Relaxed structures from a DFT study of a neutral Ge atom on Si's site in clean Si(001)-2×1, with its top layer of Ge

They can include metastable forms and reference structures, such as a clean host or a free molecule. Learned potentials proposed many of the starting structures, and made any amorphous part.

A slab (Ge17H32Si207), relaxed in r2SCAN+rVV10 with the first 64 atoms held:
256
Lattice="15.3748 0 0 0 15.3748 0 0 0 32.5" pbc="T T F"
H 1.133 1.922 6
H 2.711 1.922 6
H 4.977 1.922 6
H 6.554 1.922 6
H 8.82 1.922 6
H 10.398 1.922 6
H 12.664 1.922 6
H 14.242 1.922 6
H 1.133 5.766 6
H 2.711 5.766 6
H 4.977 5.766 6
H 6.554 5.766 6
H 8.82 5.766 6
H 10.398 5.766 6
H 12.664 5.766 6
H 14.242 5.766 6
H 1.133 9.609 6
H 2.711 9.609 6
H 4.977 9.609 6
H 6.554 9.609 6
H 8.82 9.609 6
H 10.398 9.609 6
H 12.664 9.609 6
H 14.242 9.609 6
H 1.133 13.453 6
H 2.711 13.453 6
H 4.977 13.453 6
H 6.554 13.453 6
H 8.82 13.453 6
H 10.398 13.453 6
H 12.664 13.453 6
H 14.242 13.453 6
Si 0 1.922 6.968
Si 3.844 1.922 6.968
Si 7.687 1.922 6.968
Si 11.531 1.922 6.968
Si 0 5.766 6.968
Si 3.844 5.766 6.968
Si 7.687 5.766 6.968
Si 11.531 5.766 6.968
Si 0 9.609 6.968
Si 3.844 9.609 6.968
Si 7.687 9.609 6.968
Si 11.531 9.609 6.968
Si 0 13.453 6.968
Si 3.844 13.453 6.968
Si 7.687 13.453 6.968
Si 11.531 13.453 6.968
Si 0 0 8.327
Si 3.844 0 8.327
Si 7.687 0 8.327
Si 11.531 0 8.327
Si 0 3.844 8.327
Si 3.844 3.844 8.327
Si 7.687 3.844 8.327
Si 11.531 3.844 8.327
Si 0 7.687 8.327
Si 3.844 7.687 8.327
Si 7.687 7.687 8.327
Si 11.531 7.687 8.327
Si 0 11.531 8.327
Si 3.844 11.531 8.327
Si 7.687 11.531 8.327
Si 11.531 11.531 8.327
Si 1.922 0 9.682
Si 5.765 0 9.687
Si 9.61 0 9.682
Si 13.453 0 9.687
Si 1.922 3.844 9.682
Si 5.764 3.841 9.685
Si 9.61 3.841 9.68
Si 13.453 3.844 9.688
Si 1.922 7.687 9.682
Si 5.766 7.687 9.688
Si 9.609 7.687 9.682
Si 13.453 7.687 9.688
Si 1.922 11.531 9.682
Si 5.764 11.534 9.685
Si 9.61 11.534 9.68
Si 13.453 11.531 9.688
Si 1.922 1.922 11.039
Si 5.765 1.921 11.049
Si 9.609 1.921 11.039
Si 13.453 1.922 11.049
Si 1.922 5.766 11.039
Si 5.762 5.762 11.044
Si 9.613 5.762 11.034
Si 13.453 5.766 11.049
Si 1.922 9.609 11.039
Si 5.762 9.613 11.044
Si 9.613 9.613 11.034
Si 13.453 9.609 11.049
Si 1.922 13.453 11.038
Si 5.765 13.454 11.049
Si 9.609 13.454 11.039
Si 13.453 13.453 11.049
Si 0.006 1.921 12.403
Si 3.837 1.922 12.403
Si 7.693 1.918 12.403
Si 11.525 1.922 12.403
Si 7.693 5.739 12.385
Si 0.006 5.765 12.403
Si 3.838 5.765 12.404
Si 11.525 5.765 12.404
Si 0.006 9.609 12.403
Si 3.838 9.61 12.404
Si 7.693 9.635 12.385
Si 11.525 9.61 12.404
Si 0.006 13.453 12.403
Si 3.837 13.453 12.403
Si 7.693 13.457 12.403
Si 11.525 13.453 12.403
Si 0.006 0 13.763
Si 3.83 0.001 13.762
Si 7.693 0 13.764
Si 11.518 0 13.762
Si 0.013 3.843 13.762
Si 3.837 3.844 13.763
Si 7.701 3.836 13.762
Si 11.526 3.844 13.763
Si 0.006 7.687 13.763
Si 3.823 7.688 13.763
Ge 7.694 7.687 13.765
Si 11.525 7.688 13.763
Si 0.013 11.531 13.762
Si 3.837 11.532 13.763
Si 7.7 11.537 13.762
Si 11.526 11.532 13.763
Si 1.918 0 15.142
Si 5.76 0 15.103
Si 9.606 0 15.142
Si 13.448 0 15.102
Si 1.925 3.844 15.142
Si 5.77 3.844 15.102
Si 9.614 3.844 15.141
Si 13.458 3.844 15.103
Si 1.914 7.687 15.143
Si 5.733 7.687 15.123
Si 13.452 7.687 15.104
Si 1.925 11.531 15.142
Si 5.77 11.531 15.102
Si 9.614 11.531 15.142
Si 13.458 11.531 15.103
Si 9.633 7.687 15.163
Si 1.922 1.922 16.51
Si 5.765 1.922 16.454
Si 9.61 1.922 16.509
Si 13.453 1.922 16.454
Si 1.921 5.765 16.51
Si 5.761 5.762 16.46
Si 9.614 5.761 16.516
Si 13.454 5.765 16.454
Si 1.921 9.61 16.51
Si 5.761 9.613 16.461
Si 9.614 9.613 16.516
Si 13.453 9.61 16.455
Si 1.922 13.453 16.51
Si 5.765 13.453 16.454
Si 9.61 13.453 16.51
Si 13.453 13.453 16.454
Si 3.872 1.921 17.842
Si 7.659 1.923 17.841
Si 11.56 1.921 17.842
Si 15.346 1.923 17.841
Si 3.869 5.763 17.846
Si 7.659 5.766 17.841
Si 11.564 5.762 17.846
Si 15.346 5.765 17.842
Si 3.869 9.612 17.846
Si 7.659 9.609 17.842
Si 11.564 9.611 17.846
Si 15.346 9.611 17.842
Si 3.872 13.453 17.841
Si 7.658 13.452 17.841
Si 11.56 13.453 17.841
Si 15.346 13.453 17.841
Si 3.911 0 19.201
Si 7.663 0 19.199
Si 11.599 0 19.201
Si 15.35 0 19.2
Si 3.866 3.842 19.203
Si 7.62 3.844 19.201
Si 11.558 3.841 19.203
Si 15.307 3.843 19.202
Si 3.91 7.687 19.202
Si 7.663 7.687 19.2
Si 11.599 7.687 19.202
Si 15.35 7.688 19.2
Si 3.866 11.534 19.203
Si 7.62 11.531 19.201
Si 11.558 11.533 19.203
Si 15.307 11.532 19.202
Si 1.946 0.001 20.466
Si 9.634 -0.001 20.465
Si 1.895 3.844 20.468
Si 9.584 3.843 20.466
Si 1.946 7.689 20.466
Si 9.635 7.686 20.465
Si 1.895 11.534 20.468
Si 9.585 11.53 20.465
Si 5.793 0 20.649
Si 13.481 0 20.65
Si 5.738 3.843 20.649
Si 5.793 7.688 20.649
Si 5.738 11.531 20.649
Si 13.427 3.842 20.652
Si 13.481 7.688 20.65
Si 13.427 11.532 20.652
Si 1.921 1.922 21.808
Si 9.609 1.92 21.806
Si 1.922 5.767 21.807
Si 9.609 5.765 21.807
Si 1.922 9.611 21.807
Si 9.61 9.608 21.806
Si 1.921 13.456 21.809
Si 9.609 13.452 21.806
Si 5.766 1.922 22.041
Si 13.454 1.92 22.043
Si 5.765 5.765 22.041
Si 13.454 5.765 22.042
Si 5.766 9.609 22.041
Si 13.454 9.609 22.042
Si 5.766 13.453 22.041
Si 13.454 13.454 22.043
Si 3.767 1.792 23.308
Si 11.454 1.794 23.307
Si 0.078 2.048 23.31
Si 7.765 2.051 23.308
Si 0.077 5.635 23.309
Si 7.764 5.636 23.308
Si 3.766 5.894 23.307
Si 11.455 5.896 23.308
Si 3.767 9.48 23.308
Si 11.454 9.481 23.307
Si 0.078 9.737 23.309
Si 7.765 9.738 23.307
Si 0.077 13.323 23.311
Si 7.765 13.324 23.307
Si 3.767 13.582 23.308
Si 11.454 13.583 23.308
Ge 8.625 0 24.119
Ge 2.907 3.843 24.12
Ge 10.595 3.845 24.118
Ge 0.938 7.685 24.12
Ge 8.624 7.687 24.119
Ge 2.908 11.531 24.118
Ge 10.594 11.532 24.118
Ge 0.938 15.373 24.123
Ge 3.318 -0.001 24.918
Ge 11.004 0.001 24.917
Ge 0.528 3.842 24.918
Ge 8.216 3.844 24.917
Ge 3.318 7.687 24.917
Ge 11.003 7.689 24.917
Ge 0.529 11.529 24.919
Ge 8.214 11.531 24.916

A slab (Ge17H32Si207), relaxed in r2SCAN+rVV10 with the first 64 atoms held:
256
Lattice="15.3748 0 0 0 15.3748 0 0 0 32.5" pbc="T T F"
H 1.133 1.922 6
H 2.711 1.922 6
H 4.977 1.922 6
H 6.554 1.922 6
H 8.82 1.922 6
H 10.398 1.922 6
H 12.664 1.922 6
H 14.242 1.922 6
H 1.133 5.766 6
H 2.711 5.766 6
H 4.977 5.766 6
H 6.554 5.766 6
H 8.82 5.766 6
H 10.398 5.766 6
H 12.664 5.766 6
H 14.242 5.766 6
H 1.133 9.609 6
H 2.711 9.609 6
H 4.977 9.609 6
H 6.554 9.609 6
H 8.82 9.609 6
H 10.398 9.609 6
H 12.664 9.609 6
H 14.242 9.609 6
H 1.133 13.453 6
H 2.711 13.453 6
H 4.977 13.453 6
H 6.554 13.453 6
H 8.82 13.453 6
H 10.398 13.453 6
H 12.664 13.453 6
H 14.242 13.453 6
Si 0 1.922 6.968
Si 3.844 1.922 6.968
Si 7.687 1.922 6.968
Si 11.531 1.922 6.968
Si 0 5.766 6.968
Si 3.844 5.766 6.968
Si 7.687 5.766 6.968
Si 11.531 5.766 6.968
Si 0 9.609 6.968
Si 3.844 9.609 6.968
Si 7.687 9.609 6.968
Si 11.531 9.609 6.968
Si 0 13.453 6.968
Si 3.844 13.453 6.968
Si 7.687 13.453 6.968
Si 11.531 13.453 6.968
Si 0 0 8.327
Si 3.844 0 8.327
Si 7.687 0 8.327
Si 11.531 0 8.327
Si 0 3.844 8.327
Si 3.844 3.844 8.327
Si 7.687 3.844 8.327
Si 11.531 3.844 8.327
Si 0 7.687 8.327
Si 3.844 7.687 8.327
Si 7.687 7.687 8.327
Si 11.531 7.687 8.327
Si 0 11.531 8.327
Si 3.844 11.531 8.327
Si 7.687 11.531 8.327
Si 11.531 11.531 8.327
Si 1.922 0 9.682
Si 5.765 0 9.687
Si 9.609 0 9.682
Si 13.453 0 9.687
Si 1.922 3.844 9.682
Si 5.764 3.841 9.685
Si 9.611 3.841 9.68
Si 13.453 3.844 9.688
Si 1.922 7.687 9.682
Si 5.766 7.687 9.688
Si 9.609 7.687 9.682
Si 13.453 7.687 9.688
Si 1.922 11.531 9.682
Si 5.764 11.534 9.685
Si 9.611 11.534 9.68
Si 13.453 11.531 9.688
Si 1.922 1.922 11.038
Si 5.765 1.921 11.049
Si 9.609 1.921 11.039
Si 13.453 1.922 11.049
Si 1.922 5.766 11.039
Si 5.762 5.762 11.044
Si 9.613 5.762 11.034
Si 13.453 5.766 11.049
Si 1.922 9.609 11.039
Si 5.762 9.613 11.044
Si 9.613 9.613 11.034
Si 13.453 9.609 11.049
Si 1.922 13.453 11.039
Si 5.765 13.454 11.049
Si 9.609 13.454 11.039
Si 13.453 13.453 11.049
Si 0.006 1.922 12.403
Si 3.837 1.922 12.403
Si 7.693 1.918 12.403
Si 11.525 1.922 12.403
Si 7.693 5.739 12.385
Si 0.006 5.765 12.403
Si 3.838 5.766 12.404
Si 11.525 5.766 12.404
Si 0.006 9.609 12.403
Si 3.837 9.61 12.404
Si 7.693 9.636 12.385
Si 11.525 9.61 12.404
Si 0.006 13.452 12.403
Si 3.837 13.454 12.403
Si 7.693 13.456 12.403
Si 11.525 13.454 12.403
Si 0.013 0 13.762
Si 3.838 0 13.763
Si 7.7 0 13.763
Si 11.525 0 13.763
Si 0.006 3.843 13.763
Si 3.83 3.843 13.762
Si 7.693 3.837 13.763
Si 11.519 3.844 13.762
Si 0.013 7.687 13.763
Si 3.831 7.688 13.764
Ge 7.701 7.687 13.764
Si 11.532 7.688 13.764
Si 0.006 11.531 13.763
Si 3.83 11.532 13.762
Si 7.693 11.537 13.763
Si 11.519 11.532 13.762
Si 1.926 0 15.142
Si 5.77 0 15.102
Si 9.614 0 15.142
Si 13.458 0 15.102
Si 1.918 3.843 15.142
Si 5.76 3.844 15.102
Si 9.606 3.844 15.141
Si 13.449 3.844 15.103
Si 1.922 7.687 15.143
Si 5.743 7.687 15.123
Si 13.462 7.687 15.103
Si 1.918 11.531 15.142
Si 5.76 11.531 15.102
Si 9.606 11.531 15.141
Si 13.448 11.531 15.103
Si 9.641 7.687 15.163
Si 1.922 1.922 16.51
Si 5.765 1.922 16.453
Si 9.61 1.922 16.51
Si 13.453 1.922 16.454
Si 1.921 5.765 16.51
Si 5.761 5.762 16.46
Si 9.614 5.761 16.516
Si 13.454 5.765 16.454
Si 1.921 9.61 16.51
Si 5.761 9.613 16.46
Si 9.614 9.613 16.516
Si 13.454 9.61 16.454
Si 1.922 13.453 16.509
Si 5.765 13.453 16.454
Si 9.61 13.453 16.509
Si 13.453 13.453 16.454
Si 3.872 1.922 17.841
Si 7.659 1.922 17.84
Si 11.561 1.922 17.841
Si 15.346 1.921 17.841
Si 3.869 5.762 17.846
Si 7.659 5.767 17.841
Si 11.564 5.761 17.846
Si 15.346 5.766 17.842
Si 3.869 9.613 17.846
Si 7.659 9.608 17.841
Si 11.564 9.613 17.846
Si 15.346 9.609 17.842
Si 3.872 13.452 17.841
Si 7.658 13.454 17.84
Si 11.561 13.452 17.841
Si 15.346 13.454 17.841
Si 3.868 0 19.2
Si 7.62 0 19.2
Si 11.556 0 19.199
Si 15.308 0 19.201
Si 3.909 3.841 19.205
Si 7.662 3.844 19.199
Si 11.601 3.841 19.204
Si 15.35 3.843 19.2
Si 3.868 7.687 19.201
Si 7.621 7.687 19.202
Si 11.557 7.687 19.201
Si 15.308 7.687 19.201
Si 3.909 11.534 19.205
Si 7.662 11.531 19.199
Si 11.601 11.533 19.205
Si 15.35 11.532 19.2
Si 1.897 0.001 20.466
Si 9.585 0 20.465
Si 1.945 3.843 20.468
Si 9.634 3.844 20.465
Si 1.896 7.688 20.467
Si 9.585 7.687 20.465
Si 1.945 11.534 20.468
Si 9.634 11.531 20.465
Si 5.739 0 20.649
Si 13.426 -0.001 20.649
Si 5.793 3.844 20.649
Si 5.738 7.687 20.649
Si 13.427 7.687 20.65
Si 5.793 11.532 20.649
Si 13.482 3.842 20.652
Si 13.482 11.533 20.652
Si 1.921 1.922 21.809
Si 9.609 1.922 21.805
Si 1.922 5.766 21.808
Si 9.61 5.765 21.807
Si 1.921 9.611 21.808
Si 9.61 9.609 21.806
Si 1.921 13.455 21.809
Si 9.609 13.453 21.806
Si 5.766 1.922 22.041
Si 13.454 1.92 22.043
Si 5.766 5.765 22.041
Si 13.454 5.765 22.042
Si 5.766 9.61 22.04
Si 13.454 9.609 22.042
Si 5.766 13.453 22.041
Si 13.454 13.454 22.043
Si 0.077 1.79 23.311
Si 7.765 1.794 23.306
Si 3.767 2.05 23.308
Si 11.454 2.049 23.307
Si 3.767 5.636 23.308
Si 11.455 5.636 23.308
Si 0.077 5.893 23.309
Si 7.764 5.895 23.308
Si 0.077 9.479 23.309
Si 7.765 9.481 23.306
Si 3.767 9.738 23.307
Si 11.454 9.737 23.307
Si 3.767 13.323 23.308
Si 11.454 13.323 23.308
Si 0.078 13.582 23.311
Si 7.765 13.582 23.308
Ge 2.908 -0.001 24.12
Ge 10.593 -0.001 24.118
Ge 0.936 3.842 24.121
Ge 8.624 3.844 24.12
Ge 2.908 7.687 24.119
Ge 10.594 7.686 24.119
Ge 0.937 11.53 24.121
Ge 8.624 11.532 24.12
Ge 0.529 -0.001 24.922
Ge 8.214 0.001 24.916
Ge 3.317 3.843 24.918
Ge 11.005 3.842 24.917
Ge 0.528 7.686 24.918
Ge 8.215 7.689 24.916
Ge 3.318 11.53 24.918
Ge 11.005 11.53 24.917
